Relaxed structures from a DFT study of N on O's site at the threading screw (c-type) dislocation in ZnO (P63mc)

They can include metastable forms and reference structures, such as a clean host or a free molecule. Learned potentials proposed many of the starting structures, and made any amorphous part.

The defect in the perfect supercell (NO335Zn336, charge +1, net moment 1.9 μB), relaxed in r2SCAN:
672
Lattice="17.7938 -19.6126 0 21.0291 19.6126 0 0 0 10.4225" pbc="T T T"
Zn 22.638 -14.943 0.006
Zn 21.026 -12.144 0.006
Zn 19.384 -14.954 0.057
O 16.182 -14.936 1.95
O 17.802 -17.754 1.963
O 19.429 -14.932 2.022
O 22.644 -14.945 1.983
O 11.326 -12.141 1.964
O 14.559 -12.139 1.967
O 17.798 -12.139 1.972
O 21.027 -12.14 1.982
O 24.259 -12.143 1.977
O 9.706 -9.339 1.965
O 12.941 -9.338 1.966
O 16.177 -9.339 1.969
O 19.412 -9.339 1.974
O 22.645 -9.341 1.972
O 25.879 -9.341 1.969
O 8.088 -6.538 1.965
O 11.323 -6.537 1.966
O 14.559 -6.537 1.966
O 17.795 -6.537 1.968
O 21.03 -6.537 1.968
O 24.264 -6.539 1.967
O 27.499 -6.538 1.965
O 30.735 -6.537 1.964
O 6.47 -3.736 1.968
O 9.705 -3.735 1.966
O 12.941 -3.735 1.966
O 16.177 -3.735 1.965
O 19.412 -3.735 1.965
O 22.648 -3.736 1.965
O 25.883 -3.736 1.964
O 29.118 -3.735 1.963
O 32.354 -3.734 1.964
O 1.619 -0.939 1.973
O 4.852 -0.934 1.972
O 8.087 -0.933 1.97
O 11.323 -0.933 1.967
O 14.559 -0.933 1.965
O 17.795 -0.933 1.964
O 21.03 -0.934 1.963
O 24.266 -0.934 1.963
O 27.502 -0.934 1.962
O 30.738 -0.933 1.963
O 33.975 -0.931 1.965
O 37.209 -0.935 1.966
O 3.237 1.869 1.977
O 6.469 1.868 1.977
O 9.704 1.869 1.97
O 12.94 1.869 1.966
O 16.176 1.869 1.964
O 19.412 1.868 1.963
O 22.649 1.868 1.962
O 25.885 1.868 1.962
O 29.122 1.868 1.962
O 32.359 1.869 1.964
O 35.595 1.869 1.959
O 8.084 4.669 1.973
O 11.32 4.67 1.967
O 14.557 4.67 1.964
O 17.794 4.67 1.963
O 21.03 4.669 1.962
O 24.267 4.669 1.962
O 27.503 4.669 1.962
O 30.741 4.669 1.962
O 33.977 4.672 1.961
O 9.702 7.471 1.969
O 12.939 7.472 1.965
O 16.175 7.472 1.964
O 19.411 7.471 1.963
O 22.647 7.471 1.963
O 25.883 7.47 1.963
O 29.119 7.471 1.963
O 11.322 10.273 1.966
O 14.558 10.274 1.964
O 17.793 10.273 1.964
O 21.029 10.273 1.964
O 24.265 10.272 1.964
O 27.5 10.272 1.964
O 16.177 13.076 1.964
O 19.411 13.075 1.965
O 22.647 13.074 1.966
O 25.882 13.073 1.966
O 17.796 15.879 1.965
O 21.03 15.875 1.968
O 24.265 15.874 1.969
Zn 14.562 -15.878 2.584
Zn 17.797 -15.881 2.59
Zn 21.041 -15.884 2.629
Zn 12.939 -13.074 2.594
Zn 16.178 -13.066 2.594
Zn 19.413 -13.06 2.627
Zn 22.646 -13.075 2.611
Zn 11.322 -10.272 2.593
Zn 14.558 -10.267 2.596
Zn 17.794 -10.267 2.602
Zn 21.03 -10.269 2.606
Zn 24.264 -10.273 2.6
Zn 27.499 -10.273 2.595
Zn 9.706 -7.471 2.592
Zn 12.941 -7.468 2.594
Zn 16.177 -7.467 2.595
Zn 19.413 -7.467 2.598
Zn 22.648 -7.47 2.597
Zn 25.882 -7.471 2.594
Zn 29.117 -7.471 2.592
Zn 4.855 -4.673 2.595
Zn 8.089 -4.67 2.594
Zn 11.324 -4.668 2.593
Zn 14.559 -4.667 2.593
Zn 17.795 -4.667 2.593
Zn 21.03 -4.667 2.593
Zn 24.265 -4.669 2.592
Zn 27.5 -4.67 2.591
Zn 30.735 -4.669 2.591
Zn 3.24 -1.874 2.601
Zn 6.473 -1.87 2.597
Zn 9.707 -1.867 2.595
Zn 12.942 -1.866 2.593
Zn 16.177 -1.866 2.592
Zn 19.413 -1.866 2.591
Zn 22.648 -1.867 2.591
Zn 25.884 -1.868 2.59
Zn 29.119 -1.868 2.59
Zn 32.354 -1.867 2.591
Zn 35.588 -1.869 2.595
Zn 1.626 0.926 2.602
Zn 4.856 0.931 2.605
Zn 8.09 0.933 2.599
Zn 11.324 0.935 2.595
Zn 14.559 0.935 2.592
Zn 17.794 0.935 2.59
Zn 21.03 0.935 2.59
Zn 24.266 0.934 2.589
Zn 27.502 0.934 2.589
Zn 30.738 0.934 2.59
Zn 33.974 0.935 2.593
Zn 37.206 0.931 2.59
Zn 6.473 3.735 2.607
Zn 9.705 3.736 2.598
Zn 12.94 3.737 2.593
Zn 16.176 3.737 2.591
Zn 19.412 3.736 2.59
Zn 22.648 3.735 2.589
Zn 25.884 3.735 2.589
Zn 29.12 3.735 2.589
Zn 32.356 3.736 2.591
Zn 8.088 6.538 2.6
Zn 11.322 6.538 2.594
Zn 14.557 6.538 2.591
Zn 17.793 6.537 2.59
Zn 21.029 6.537 2.59
Zn 24.265 6.536 2.589
Zn 27.5 6.536 2.59
Zn 30.734 6.537 2.591
Zn 12.94 9.34 2.592
Zn 16.175 9.339 2.591
Zn 19.41 9.338 2.591
Zn 22.646 9.337 2.591
Zn 25.882 9.337 2.591
Zn 29.117 9.338 2.591
Zn 14.558 12.141 2.591
Zn 17.792 12.139 2.591
Zn 21.028 12.138 2.592
Zn 24.265 12.138 2.593
Zn 27.5 12.139 2.592
Zn 16.176 14.943 2.592
Zn 19.41 14.94 2.594
Zn 22.647 14.938 2.595
Zn 21.029 17.739 2.599
O 14.557 -15.879 4.559
O 17.788 -15.881 4.564
O 21.022 -15.879 4.605
O 12.942 -13.075 4.572
O 16.177 -13.069 4.568
O 19.407 -13.079 4.603
O 22.641 -13.078 4.589
O 11.325 -10.273 4.571
O 14.559 -10.27 4.574
O 17.793 -10.274 4.58
O 21.027 -10.278 4.584
O 24.261 -10.275 4.579
O 27.497 -10.274 4.574
O 9.707 -7.471 4.571
O 12.942 -7.469 4.572
O 16.177 -7.47 4.574
O 19.411 -7.472 4.576
O 22.645 -7.474 4.575
O 25.881 -7.473 4.573
O 29.116 -7.472 4.57
O 4.854 -4.671 4.574
O 8.089 -4.67 4.572
O 11.324 -4.668 4.571
O 14.559 -4.668 4.571
O 17.794 -4.668 4.572
O 21.029 -4.67 4.572
O 24.264 -4.671 4.571
O 27.5 -4.67 4.57
O 30.736 -4.669 4.569
O 3.237 -1.87 4.578
O 6.47 -1.868 4.576
O 9.705 -1.867 4.573
O 12.941 -1.866 4.571
O 16.177 -1.866 4.57
O 19.412 -1.867 4.57
O 22.648 -1.868 4.569
O 25.883 -1.868 4.569
O 29.119 -1.868 4.569
O 32.355 -1.867 4.57
O 35.59 -1.868 4.573
O 1.621 0.93 4.577
O 4.85 0.933 4.583
O 8.086 0.935 4.578
O 11.322 0.935 4.573
O 14.558 0.936 4.57
O 17.794 0.935 4.569
O 21.03 0.935 4.568
O 24.266 0.934 4.568
O 27.502 0.934 4.568
O 30.739 0.934 4.569
O 33.975 0.936 4.571
O 37.204 0.931 4.566
O 6.463 3.737 4.586
O 9.701 3.737 4.576
O 12.938 3.737 4.572
O 16.175 3.737 4.569
O 19.411 3.737 4.568
O 22.648 3.736 4.568
O 25.884 3.736 4.568
O 29.12 3.736 4.568
O 32.356 3.736 4.569
O 8.084 6.537 4.579
O 11.32 6.538 4.573
O 14.557 6.538 4.57
O 17.793 6.538 4.569
O 21.029 6.538 4.568
O 24.265 6.537 4.568
O 27.501 6.537 4.568
O 30.736 6.537 4.569
O 12.939 9.339 4.571
O 16.175 9.34 4.569
O 19.411 9.339 4.569
O 22.647 9.339 4.569
O 25.883 9.339 4.569
O 29.119 9.339 4.569
O 14.558 12.142 4.57
O 17.793 12.141 4.57
O 21.029 12.141 4.571
O 24.265 12.14 4.571
O 27.501 12.14 4.571
O 16.177 14.944 4.57
O 19.411 14.942 4.572
O 22.647 14.942 4.573
O 21.029 17.744 4.577
Zn 17.793 -17.749 5.188
Zn 19.397 -14.95 5.214
Zn 16.171 -14.94 5.18
Zn 22.644 -14.943 5.222
Zn 11.321 -12.14 5.197
Zn 14.556 -12.136 5.197
Zn 17.79 -12.136 5.215
Zn 21.028 -12.141 5.22
Zn 24.263 -12.141 5.208
Zn 9.705 -9.338 5.197
Zn 12.939 -9.335 5.199
Zn 16.176 -9.334 5.202
Zn 19.412 -9.336 5.206
Zn 22.646 -9.339 5.207
Zn 25.881 -9.339 5.202
Zn 8.089 -6.538 5.198
Zn 11.323 -6.535 5.198
Zn 14.559 -6.534 5.199
Zn 17.795 -6.534 5.201
Zn 21.03 -6.535 5.201
Zn 24.264 -6.537 5.2
Zn 27.499 -6.538 5.198
Zn 30.734 -6.537 5.197
Zn 6.472 -3.737 5.201
Zn 9.707 -3.735 5.199
Zn 12.942 -3.733 5.198
Zn 16.177 -3.733 5.198
Zn 19.413 -3.733 5.198
Zn 22.648 -3.734 5.197
Zn 25.882 -3.736 5.197
Zn 29.117 -3.736 5.196
Zn 32.352 -3.736 5.197
Zn 1.619 -0.94 5.203
Zn 4.855 -0.937 5.206
Zn 8.09 -0.934 5.203
Zn 11.324 -0.932 5.199
Zn 14.559 -0.932 5.198
Zn 17.795 -0.932 5.197
Zn 21.03 -0.933 5.196
Zn 24.266 -0.934 5.195
Zn 27.5 -0.934 5.195
Zn 30.735 -0.934 5.196
Zn 33.97 -0.934 5.198
Zn 37.205 -0.935 5.201
Zn 3.236 1.862 5.22
Zn 6.471 1.867 5.208
Zn 9.706 1.869 5.203
Zn 12.941 1.869 5.199
Zn 16.177 1.869 5.197
Zn 19.412 1.869 5.196
Zn 22.648 1.868 5.195
Zn 25.883 1.867 5.195
Zn 29.118 1.867 5.195
Zn 32.353 1.867 5.196
Zn 35.59 1.869 5.2
Zn 8.086 4.67 5.207
Zn 11.322 4.67 5.201
Zn 14.557 4.67 5.197
Zn 17.793 4.67 5.196
Zn 21.029 4.669 5.195
Zn 24.265 4.669 5.195
Zn 27.5 4.668 5.195
Zn 30.735 4.669 5.196
Zn 33.97 4.67 5.197
Zn 9.704 7.472 5.202
Zn 12.939 7.472 5.198
Zn 16.175 7.471 5.196
Zn 19.411 7.47 5.196
Zn 22.647 7.47 5.195
Zn 25.882 7.47 5.195
Zn 29.117 7.471 5.196
Zn 11.322 10.274 5.198
Zn 14.557 10.273 5.197
Zn 17.793 10.272 5.196
Zn 21.028 10.271 5.196
Zn 24.264 10.271 5.197
Zn 27.5 10.272 5.197
Zn 16.175 13.074 5.197
Zn 19.41 13.072 5.198
Zn 22.647 13.071 5.199
Zn 25.883 13.072 5.199
Zn 17.793 15.875 5.199
Zn 21.029 15.872 5.2
Zn 24.266 15.872 5.202
O 16.161 -14.933 7.149
O 17.793 -17.752 7.16
O 19.371 -14.963 7.2
O 22.626 -14.948 7.202
O 21.016 -12.153 7.2
O 11.322 -12.139 7.176
O 14.555 -12.136 7.176
O 17.794 -12.143 7.194
O 24.256 -12.145 7.187
O 9.705 -9.338 7.176
O 12.939 -9.337 7.178
O 16.177 -9.338 7.181
O 19.411 -9.34 7.185
O 22.641 -9.345 7.186
O 25.878 -9.342 7.181
O 8.088 -6.537 7.177
O 11.322 -6.536 7.177
O 14.559 -6.536 7.178
O 17.795 -6.537 7.179
O 21.029 -6.538 7.18
O 24.262 -6.54 7.179
O 27.498 -6.539 7.176
O 30.735 -6.537 7.175
O 6.47 -3.735 7.179
O 9.705 -3.734 7.178
O 12.941 -3.734 7.177
O 16.177 -3.735 7.177
O 19.413 -3.735 7.177
O 22.648 -3.736 7.176
O 25.882 -3.737 7.175
O 29.118 -3.736 7.175
O 32.354 -3.734 7.176
O 1.618 -0.938 7.182
O 4.851 -0.933 7.185
O 8.087 -0.933 7.181
O 11.322 -0.932 7.178
O 14.559 -0.933 7.176
O 17.795 -0.933 7.175
O 21.03 -0.934 7.175
O 24.266 -0.934 7.174
O 27.501 -0.934 7.174
O 30.738 -0.933 7.175
O 33.974 -0.932 7.177
O 37.207 -0.933 7.181
O 3.23 1.869 7.199
O 6.466 1.869 7.187
O 9.703 1.869 7.181
O 12.939 1.869 7.177
O 16.176 1.869 7.175
O 19.412 1.868 7.174
O 22.648 1.868 7.173
O 25.884 1.867 7.173
O 29.121 1.867 7.174
O 32.357 1.868 7.176
O 35.595 1.872 7.182
O 8.078 4.668 7.187
O 11.318 4.67 7.179
O 14.556 4.67 7.176
O 17.793 4.67 7.174
O 21.03 4.669 7.174
O 24.266 4.669 7.173
O 27.502 4.669 7.174
O 30.737 4.67 7.175
O 33.971 4.671 7.177
O 9.7 7.47 7.181
O 12.938 7.471 7.177
O 16.175 7.471 7.175
O 19.411 7.471 7.174
O 22.647 7.471 7.174
O 25.883 7.471 7.174
O 29.118 7.471 7.175
O 11.321 10.273 7.177
O 14.557 10.273 7.176
O 17.793 10.273 7.175
O 21.029 10.272 7.175
O 24.264 10.272 7.175
O 27.5 10.272 7.175
O 16.176 13.076 7.176
O 19.411 13.074 7.176
O 22.646 13.073 7.177
O 25.882 13.074 7.177
O 17.795 15.878 7.178
O 21.029 15.874 7.179
O 24.264 15.875 7.181
Zn 14.557 -15.871 7.8
Zn 17.742 -15.894 7.838
Zn 21.007 -15.875 7.826
Zn 12.937 -13.071 7.801
Zn 16.168 -13.072 7.797
Zn 19.403 -13.091 7.824
Zn 22.644 -13.076 7.821
Zn 11.321 -10.271 7.803
Zn 14.556 -10.266 7.804
Zn 17.793 -10.269 7.81
Zn 21.026 -10.277 7.814
Zn 24.263 -10.274 7.811
Zn 27.498 -10.273 7.806
Zn 9.705 -7.47 7.803
Zn 12.94 -7.467 7.804
Zn 16.177 -7.467 7.806
Zn 19.412 -7.469 7.808
Zn 22.646 -7.473 7.807
Zn 25.882 -7.472 7.805
Zn 29.117 -7.472 7.803
Zn 4.855 -4.673 7.805
Zn 8.089 -4.67 7.805
Zn 11.324 -4.667 7.804
Zn 14.559 -4.666 7.804
Zn 17.795 -4.667 7.804
Zn 21.03 -4.668 7.804
Zn 24.265 -4.671 7.803
Zn 27.5 -4.67 7.802
Zn 30.735 -4.67 7.802
Zn 3.237 -1.873 7.808
Zn 6.472 -1.869 7.808
Zn 9.707 -1.867 7.806
Zn 12.942 -1.866 7.804
Zn 16.177 -1.865 7.803
Zn 19.413 -1.866 7.802
Zn 22.648 -1.867 7.802
Zn 25.883 -1.869 7.801
Zn 29.118 -1.868 7.801
Zn 32.353 -1.868 7.802
Zn 35.587 -1.87 7.804
Zn 1.612 0.928 7.804
Zn 4.853 0.932 7.814
Zn 8.088 0.934 7.809
Zn 11.323 0.936 7.805
Zn 14.559 0.936 7.803
Zn 17.794 0.935 7.802
Zn 21.03 0.935 7.801
Zn 24.266 0.934 7.8
Zn 27.501 0.933 7.801
Zn 30.736 0.933 7.801
Zn 33.972 0.934 7.802
Zn 37.21 0.93 7.806
Zn 6.463 3.735 7.816
Zn 9.702 3.737 7.808
Zn 12.939 3.737 7.804
Zn 16.175 3.737 7.802
Zn 19.411 3.736 7.801
Zn 22.647 3.735 7.8
Zn 25.883 3.735 7.8
Zn 29.117 3.734 7.801
Zn 32.351 3.735 7.801
Zn 8.086 6.538 7.811
Zn 11.322 6.538 7.806
Zn 14.557 6.538 7.803
Zn 17.793 6.537 7.802
Zn 21.029 6.536 7.801
Zn 24.264 6.536 7.801
Zn 27.499 6.536 7.801
Zn 30.733 6.537 7.802
Zn 12.94 9.339 7.803
Zn 16.175 9.338 7.802
Zn 19.41 9.337 7.802
Zn 22.646 9.337 7.802
Zn 25.882 9.337 7.802
Zn 29.116 9.339 7.802
Zn 14.557 12.14 7.802
Zn 17.792 12.139 7.803
Zn 21.028 12.138 7.803
Zn 24.265 12.138 7.803
Zn 27.5 12.139 7.803
Zn 16.175 14.942 7.803
Zn 19.41 14.938 7.804
Zn 22.647 14.938 7.806
Zn 21.029 17.738 7.806
O 14.588 -15.858 9.787
N 17.797 -15.881 9.79
O 21 -15.87 9.81
O 12.943 -13.073 9.781
O 19.406 -13.097 9.808
O 22.638 -13.079 9.8
O 16.166 -13.047 9.781
O 11.325 -10.273 9.782
O 14.558 -10.264 9.783
O 17.796 -10.271 9.79
O 21.023 -10.283 9.794
O 24.26 -10.277 9.79
O 27.496 -10.274 9.785
O 9.707 -7.471 9.782
O 12.942 -7.467 9.783
O 16.178 -7.469 9.785
O 19.412 -7.471 9.787
O 22.644 -7.476 9.786
O 25.88 -7.473 9.784
O 29.117 -7.471 9.782
O 4.856 -4.672 9.784
O 8.089 -4.67 9.784
O 11.324 -4.667 9.783
O 14.56 -4.667 9.783
O 17.795 -4.668 9.783
O 21.03 -4.67 9.783
O 24.264 -4.672 9.782
O 27.5 -4.67 9.781
O 30.737 -4.668 9.781
O 3.241 -1.874 9.787
O 6.471 -1.867 9.787
O 9.706 -1.866 9.784
O 12.941 -1.866 9.782
O 16.177 -1.866 9.781
O 19.412 -1.867 9.781
O 22.648 -1.868 9.78
O 25.884 -1.868 9.78
O 29.121 -1.867 9.78
O 32.36 -1.863 9.782
O 35.596 -1.86 9.784
O 1.632 0.908 9.788
O 4.851 0.936 9.794
O 8.085 0.935 9.788
O 11.321 0.936 9.784
O 14.558 0.936 9.782
O 17.794 0.936 9.78
O 21.03 0.935 9.78
O 24.267 0.934 9.779
O 27.504 0.934 9.779
O 30.744 0.936 9.78
O 33.989 0.944 9.782
O 37.235 0.942 9.79
O 6.455 3.736 9.795
O 9.698 3.737 9.787
O 12.937 3.737 9.783
O 16.174 3.737 9.781
O 19.411 3.737 9.78
O 22.648 3.736 9.779
O 25.886 3.736 9.779
O 29.125 3.735 9.78
O 32.367 3.737 9.781
O 8.081 6.536 9.79
O 11.319 6.538 9.784
O 14.556 6.538 9.781
O 17.793 6.538 9.78
O 21.029 6.538 9.78
O 24.265 6.537 9.779
O 27.502 6.536 9.78
O 30.738 6.536 9.781
O 12.939 9.34 9.782
O 16.175 9.34 9.781
O 19.411 9.34 9.78
O 22.647 9.339 9.78
O 25.883 9.338 9.78
O 29.119 9.338 9.781
O 14.559 12.143 9.781
O 17.793 12.142 9.781
O 21.029 12.142 9.782
O 24.265 12.14 9.782
O 27.501 12.14 9.782
O 16.179 14.947 9.782
O 19.411 14.944 9.783
O 22.648 14.942 9.785
O 21.031 17.741 9.785
Zn 17.839 -17.737 10.401
Zn 16.2 -14.901 10.393
Zn 11.32 -12.139 10.409
Zn 14.544 -12.122 10.414
Zn 17.797 -12.131 10.417
Zn 24.262 -12.142 10.421
Zn 9.705 -9.338 10.409
Zn 12.937 -9.331 10.411
Zn 16.177 -9.332 10.414
Zn 19.413 -9.333 10.419
Zn 22.644 -9.341 10.416
Zn 25.88 -9.34 10.413
Zn 8.089 -6.538 10.41
Zn 11.322 -6.534 10.41
Zn 14.559 -6.533 10.411
Zn 17.796 -6.533 10.412
Zn 21.031 -6.535 10.413
Zn 24.263 -6.539 10.411
Zn 27.498 -6.538 10.409
Zn 30.734 -6.536 10.408
Zn 6.473 -3.737 10.412
Zn 9.707 -3.734 10.411
Zn 12.942 -3.733 10.41
Zn 16.177 -3.732 10.409
Zn 19.413 -3.733 10.409
Zn 22.648 -3.734 10.409
Zn 25.882 -3.736 10.408
Zn 29.117 -3.736 10.407
Zn 32.352 -3.733 10.408
Zn 1.624 -0.957 10.42
Zn 4.856 -0.936 10.417
Zn 8.09 -0.933 10.414
Zn 11.325 -0.932 10.411
Zn 14.559 -0.931 10.409
Zn 17.795 -0.931 10.408
Zn 21.031 -0.932 10.407
Zn 24.266 -0.934 10.407
Zn 27.501 -0.934 10.407
Zn 30.737 -0.933 10.407
Zn 33.973 -0.928 10.409
Zn 37.212 -0.934 10.413
Zn 3.24 1.865 10.421
Zn 6.473 1.867 10.421
Zn 9.706 1.869 10.414
Zn 12.941 1.87 10.41
Zn 16.177 1.869 10.408
Zn 19.412 1.869 10.407
Zn 22.648 1.868 10.406
Zn 25.885 1.867 10.406
Zn 29.121 1.866 10.407
Zn 32.36 1.867 10.408
Zn 35.606 1.875 10.404
Zn 8.082 4.669 10.417
Zn 11.32 4.67 10.411
Zn 14.557 4.67 10.408
Zn 17.793 4.67 10.407
Zn 21.03 4.669 10.406
Zn 24.266 4.668 10.406
Zn 27.503 4.668 10.406
Zn 30.74 4.668 10.407
Zn 33.976 4.675 10.408
Zn 9.703 7.471 10.413
Zn 12.939 7.472 10.409
Zn 16.174 7.471 10.408
Zn 19.411 7.471 10.407
Zn 22.647 7.47 10.407
Zn 25.883 7.469 10.407
Zn 29.117 7.47 10.407
Zn 11.322 10.274 10.41
Zn 14.557 10.274 10.408
Zn 17.792 10.273 10.408
Zn 21.028 10.271 10.408
Zn 24.265 10.271 10.408
Zn 27.5 10.271 10.408
Zn 16.175 13.077 10.408
Zn 19.41 13.073 10.409
Zn 22.647 13.071 10.41
Zn 25.884 13.071 10.41
Zn 17.794 15.88 10.41
Zn 21.029 15.87 10.413
Zn 24.268 15.868 10.413
